Relaxed surfaces of Ca4Ta2O9 (P21/c)

Miller indices refer to the conventional cell with roughly a = 9.8 Å, b = 5.5 Å, c = 17.3 Å, beta = 125.8°. A slab's termination, or an adsorbate's site, needn't be the most stable one. Unless it was free, the lattice is the bulk crystal's, which may come from another functional.

A (101) slab (32 Ca, 72 O and 16 Ta atoms), relaxed in r2SCAN:
120
Lattice="5.5197 0 0 0 24.387 0 0 0 25.8534" pbc="T T F"
O 0.411 16.559 7.143
O 1.108 1.555 7.262
O 0.038 4.604 7.271
O 3.674 14.288 7.552
O 4.982 21.315 7.828
Ta 0.071 2.896 7.949
O 0.499 8.66 7.943
Ta 5.264 15.109 8.009
Ca 2.699 8.848 8.114
Ca 2.806 20.936 8.086
Ca 2.64 0.375 8.509
O 3.896 2.298 8.469
O 4.321 10.779 8.538
Ca 0.156 6.458 8.563
Ca 2.822 12.437 8.558
O 3.277 18.857 8.64
Ca 5.456 18.289 8.738
O 2.431 6.502 8.758
O 0.991 13.898 8.783
O 1.689 22.714 8.966
Ta 5.513 9.676 9.478
O 1.584 10.781 9.54
O 4.689 16.046 9.494
Ta 5.498 21.993 9.469
O 4.492 23.617 9.545
O 0.778 3.145 9.668
Ca 2.887 3.958 9.707
O 4.009 8.44 9.83
Ca 2.572 15.385 9.765
O 1.099 20.162 9.833
O 1.697 17.397 10.324
O 3.869 20.924 10.349
O 4.431 5.743 10.421
Ta 2.703 19.04 10.484
Ta 2.864 6.891 10.637
O 1.269 8.208 10.561
O 3.418 13.283 10.64
Ca 5.407 1.046 10.709
O 2.149 0.677 10.754
Ca 0.162 12.723 10.759
Ca 2.787 22.825 11.231
O 4.307 18.316 11.265
O 5.054 10.558 11.404
O 3.712 2.818 11.512
O 1.842 5.52 11.507
Ca 0.022 16.469 11.547
Ca 2.741 9.976 11.581
O 0.499 22.386 11.572
Ca 5.51 4.174 11.658
O 1.226 14.493 11.752
Ca 5.423 20.132 12.139
O 3.471 7.789 12.244
O 2.055 19.37 12.336
Ca 0.145 7.232 12.437
O 4.319 0.244 12.523
Ta 2.681 1.484 12.455
Ta 2.834 13.715 12.474
O 3.769 15.364 12.501
O 1.105 2.539 12.644
O 1.703 11.916 12.643
O 4.462 12.673 13.211
O 3.865 22.05 13.21
O 1.559 24.345 13.33
O 1.009 9.225 13.353
Ta 0.074 10.874 13.379
Ca 2.905 17.358 13.416
Ta 5.44 23.105 13.399
O 4.815 5.219 13.517
O 0.711 16.8 13.609
Ca 2.664 4.457 13.714
O 3.986 10.097 14.101
Ca 2.75 20.415 14.195
O 3.259 2.203 14.281
Ca 2.782 8.121 14.306
Ca 5.501 14.613 14.273
O 4.602 19.07 14.346
O 0.952 21.771 14.341
O 2.295 14.031 14.45
Ca 0.027 1.764 14.623
O 1.547 6.273 14.588
Ca 2.922 11.866 15.095
Ca 2.647 23.543 15.144
O 4.909 23.912 15.099
O 0.658 11.306 15.213
Ta 0.104 17.698 15.216
O 4.029 16.381 15.292
Ta 5.462 5.55 15.369
O 1.672 18.846 15.433
O 1.109 3.665 15.504
O 4.456 7.193 15.529
O 3.859 4.427 16.02
O 1.25 16.15 16.024
Ca 5.332 9.204 16.088
Ca 0.127 20.631 16.147
O 3.538 21.445 16.186
O 1.732 0.972 16.309
O 4.344 13.808 16.313
Ta 2.738 2.597 16.384
O 1.93 8.543 16.359
Ta 2.753 14.913 16.375
O 4.448 1.875 16.888
Ca 2.696 6.3 17.115
O 3.751 10.691 17.07
O 5.191 18.088 17.095
O 0.518 5.732 17.214
Ca 0.062 12.152 17.295
O 1.561 13.811 17.316
Ca 2.916 18.131 17.291
Ca 5.4 24.214 17.344
O 1.136 22.291 17.385
Ca 5.459 15.741 17.74
Ca 0.046 3.653 17.767
Ta 2.504 9.481 17.844
O 3.259 15.93 17.911
Ta 2.831 21.693 17.904
O 2.222 3.274 18.026
O 0.914 10.301 18.301
O 2.798 19.986 18.582
O 3.868 23.035 18.591
O 3.171 8.03 18.711

A (100) slab (32 Ca, 72 O and 16 Ta atoms), relaxed in r2SCAN with the first 50 atoms held:
120
Lattice="5.5197 0 0 0 17.3491 0 0 0 30.9886" pbc="T T F"
O 4.58 1.55 12.925
O 3.7 10.224 12.925
O 3.885 4.745 12.963
O 4.394 13.419 12.963
O 4.367 7.491 13.089
O 3.913 16.166 13.089
Ca 2.76 2.847 13.448
Ta 2.702 8.651 13.416
Ca 0 11.521 13.448
Ta 0.058 17.326 13.416
Ta 5.462 5.717 13.479
Ta 2.818 14.391 13.479
O 1.607 6.877 13.806
O 1.153 15.552 13.806
O 1.635 0.949 13.932
O 1.125 9.624 13.932
O 0.94 4.144 13.97
O 1.82 12.819 13.97
Ca 2.659 5.421 15.319
O 4.867 6.008 15.281
Ca 0.101 14.096 15.319
O 3.412 14.683 15.281
O 5.01 0.173 15.414
O 3.269 8.848 15.414
Ca 0.108 2.485 15.494
Ca 0.018 8.281 15.494
Ca 2.652 11.16 15.494
Ca 2.742 16.956 15.494
O 3.396 3.091 15.643
O 4.883 11.765 15.643
O 1.776 6.992 16.796
O 0.984 15.667 16.796
O 1.661 1.097 17.071
O 1.16 3.775 17.092
O 1.098 9.771 17.071
O 1.6 12.449 17.092
Ca 0 5.694 17.44
Ta 2.716 8.529 17.42
Ca 2.76 14.368 17.44
Ta 0.044 17.203 17.42
Ta 2.804 2.859 17.46
Ta 5.476 11.534 17.46
O 4.421 1.616 17.809
O 4.36 7.613 17.788
O 3.858 10.291 17.809
O 3.92 16.288 17.788
O 3.744 4.395 18.083
O 4.535 13.07 18.083
O 2.123 8.297 19.236
O 0.636 16.971 19.236
O 4.891 5.862 7.624
O 3.389 14.537 7.624
Ca 2.755 5.448 7.879
Ca 0.004 14.123 7.879
O 1.806 1.495 8.638
O 0.954 10.17 8.638
O 1.623 6.856 9.098
O 1.137 15.53 9.098
O 1.252 4.208 9.155
O 1.508 12.882 9.155
Ca 0.083 0.193 9.394
Ta 5.503 5.9 9.372
Ca 2.676 8.867 9.394
Ta 2.776 14.575 9.372
Ta 2.575 2.79 9.666
Ta 0.184 11.465 9.666
O 3.85 4.502 9.753
O 4.429 13.177 9.753
O 4.188 1.813 10.043
O 4.412 7.324 10.017
O 4.091 10.488 10.043
O 3.868 15.998 10.017
O 1.892 2.469 11.353
Ca 5.291 3.282 11.426
Ca 2.773 6.143 11.376
O 0.868 11.144 11.353
Ca 2.988 11.957 11.426
Ca 5.507 14.818 11.376
Ca 2.915 0.175 11.548
O 0.475 5.573 11.48
Ca 5.365 8.85 11.548
O 2.284 14.248 11.48
O 2.122 8.381 11.587
O 0.637 17.056 11.587
Ca 2.873 0.207 19.324
Ca 5.407 8.881 19.324
Ca 5.475 3.202 19.427
Ca 2.804 11.876 19.427
O 2.249 2.485 19.469
O 0.51 11.16 19.469
O 0.624 5.476 19.574
Ca 2.869 5.939 19.59
O 2.136 14.151 19.574
Ca 5.411 14.614 19.59
O 4.556 7.327 20.962
O 3.724 16.001 20.962
O 4.377 1.796 21.071
O 3.998 4.507 21.076
O 3.903 10.471 21.071
O 4.282 13.182 21.076
Ta 0.122 5.84 21.429
Ca 2.72 8.618 21.386
Ta 2.637 14.515 21.429
Ca 0.04 17.293 21.386
Ta 2.724 2.696 21.495
Ta 0.036 11.371 21.495
O 1.297 4.048 21.605
O 1.463 12.722 21.605
O 1.785 6.684 21.839
O 0.974 15.359 21.839
O 1.548 1.382 22.094
O 1.212 10.057 22.094
Ca 5.446 3.028 23.004
Ca 2.834 11.703 23.004
Ca 2.966 5.283 23.117
Ca 5.313 13.958 23.117
O 3.251 3.103 23.323
O 5.216 5.377 23.282
O 5.029 11.778 23.323
O 3.063 14.052 23.282

A (10-2) slab (32 Ca, 72 O and 16 Ta atoms), relaxed in r2SCAN:
120
Lattice="5.5197 0 0 0 17.0455 0 0 0 31.2734" pbc="T T F"
Ca 2.634 2.933 7.619
O 0.667 8.833 7.651
O 2.098 0.859 7.866
O 4.263 16.099 7.867
O 3.682 7.495 8.057
Ca 2.586 9.512 8.446
O 1.256 4.298 8.51
O 1.619 13.005 8.484
Ca 5.512 0.874 8.603
Ta 5.307 7.903 8.948
Ta 2.833 16.45 9.02
O 4.125 3.278 9.125
Ca 5.33 14.237 9.056
O 4.246 12.196 9.339
Ca 2.754 5.935 9.437
O 0.996 16.227 9.711
O 5.05 5.985 9.804
O 1.47 7.728 10.048
Ta 2.557 12.691 9.996
O 3.214 14.726 9.95
Ta 0.145 4.047 10.06
O 4.479 9.144 10.086
O 3.72 0.481 10.241
O 0.748 2.234 10.441
O 2.005 10.853 10.363
Ca 5.315 11.118 11.034
Ca 2.949 2.426 11.207
O 1.718 4.72 11.192
O 1.033 13.379 11.255
Ca 2.681 8.959 11.536
Ca 0.098 0.248 11.595
O 4.461 4.211 11.812
Ca 0.188 6.768 11.964
O 3.839 12.877 12.038
Ca 2.718 15.158 12.142
O 3.407 6.819 12.4
O 4.932 15.406 12.663
Ta 2.872 5.058 12.942
O 1.891 0.229 12.984
O 0.966 8.743 12.997
Ta 5.46 13.576 13.008
O 4.466 1.409 13.157
O 3.857 9.931 13.184
O 2.321 3.056 13.379
O 0.516 11.578 13.365
O 1.241 5.686 13.687
O 1.581 14.237 13.837
Ca 0.061 3.323 13.88
Ca 2.775 11.878 13.946
Ta 5.465 9.805 14.232
Ta 2.905 1.25 14.271
O 3.869 5.002 14.546
Ca 2.683 8.032 14.616
O 4.552 13.508 14.704
Ca 0.196 16.432 14.689
O 4.876 8.194 15.122
O 3.488 16.715 15.186
O 1.24 1.359 15.487
O 1.589 9.915 15.475
Ca 0.062 6.092 15.587
Ca 2.822 14.566 15.686
O 4 2.254 15.787
O 4.349 10.743 15.798
O 0.728 3.943 16.087
O 2.116 12.464 16.151
Ca 2.956 4.226 16.584
O 1.792 7.151 16.569
Ca 5.443 12.626 16.658
O 1.109 15.656 16.727
Ta 0.145 2.363 17.002
Ta 2.705 10.853 17.041
Ca 0.015 8.78 17.327
Ca 2.821 0.289 17.393
O 4.341 6.421 17.436
O 4.001 14.972 17.586
O 5.081 0.557 17.894
O 3.276 9.08 17.909
O 1.706 2.203 18.116
O 1.097 10.727 18.089
O 4.651 3.383 18.289
Ta 2.7 7.082 18.265
O 3.726 11.915 18.277
Ta 0.112 15.6 18.332
O 2.172 5.252 18.611
O 0.647 13.839 18.873
Ca 5.478 5.5 19.131
O 1.079 7.781 19.235
Ca 2.948 13.89 19.309
O 1.701 16.447 19.461
Ca 2.858 3.365 19.678
Ca 5.441 11.699 19.737
O 3.793 7.28 20.019
Ca 0.189 1.186 20.067
O 4.478 15.938 20.081
Ca 2.555 9.54 20.239
O 3.508 1.379 20.832
O 4.765 9.805 20.91
O 0.96 3.131 21.032
O 1.72 11.515 21.187
O 4.23 12.93 21.225
Ta 2.905 16.611 21.213
O 0.454 5.932 21.323
Ta 5.317 7.967 21.277
O 2.29 14.673 21.47
O 3.755 4.431 21.562
Ca 5.514 14.723 21.836
O 1.486 8.462 21.934
O 1.365 0.335 22.148
Ca 2.57 6.421 22.217
Ta 0.073 4.208 22.253
Ta 2.547 12.755 22.325
Ca 2.752 2.739 22.671
O 4.379 7.653 22.789
Ca 5.346 11.146 22.827
O 4.016 16.36 22.764
O 0.922 13.163 23.216
O 4.858 2.754 23.407
O 1.503 4.559 23.406
O 3.427 11.825 23.622
Ca 5.394 0.679 23.654

A (001) slab (16 Ca, 36 O and 8 Ta atoms), relaxed in r2SCAN with the first 22 atoms held:
60
Lattice="5.5197 0 0 0 9.8067 0 0 0 29.1454" pbc="T T F"
Ta 2.818 1.559 12.254
Ta 0.044 6.4 12.253
O 4.394 0.575 12.746
O 3.412 3.195 13.063
O 0.984 5 13.142
Ca 2.867 8.217 13.09
O 3.92 6.168 13.212
O 0.636 7.744 13.497
Ca 0.101 2.885 13.563
O 1.82 1.046 13.82
Ca 2.76 4.77 14.573
Ca 0 9.674 14.573
O 3.7 8.495 15.326
O 4.883 1.796 15.649
Ca 5.419 6.656 15.582
O 1.6 3.373 15.933
O 4.535 4.54 16.004
Ca 2.652 1.323 16.056
O 2.107 6.345 16.082
O 1.125 8.966 16.399
Ta 5.476 3.14 16.892
Ta 2.702 7.982 16.891
Ca 2.851 4.965 7.64
O 4.248 3.516 8.27
O 3.448 6.723 8.609
Ca 2.895 1.615 8.756
O 0.705 1.699 8.932
O 1.183 8.431 8.914
O 3.848 9.486 8.939
O 1.343 4.472 9.036
Ca 0.086 6.533 9.241
Ta 5.515 3.222 9.737
Ta 2.818 8.175 9.75
Ca 0.008 0.056 10.535
O 3.994 2.228 10.611
O 4.974 4.938 10.841
O 4.466 7.711 11.028
O 1.673 6.815 11.059
O 2.275 9.67 11.188
Ca 2.703 4.698 11.349
O 1.249 2.618 11.384
O 4.357 7.141 17.702
Ca 2.79 4.855 17.831
O 3.258 9.745 17.887
O 1.093 1.76 18.091
O 3.831 2.726 18.167
O 0.52 4.587 18.298
Ca 5.484 9.362 18.287
O 1.599 7.236 18.497
Ta 2.634 1.298 19.395
Ta 0.023 6.338 19.408
O 3.948 5.376 19.836
Ca 5.312 3.326 20.071
O 1.951 9.459 20.124
O 4.984 8.033 20.279
O 4.292 1.294 20.373
Ca 2.785 7.319 20.4
O 1.597 2.142 20.742
O 1.073 5.802 20.813
Ca 0.296 0.175 21.35
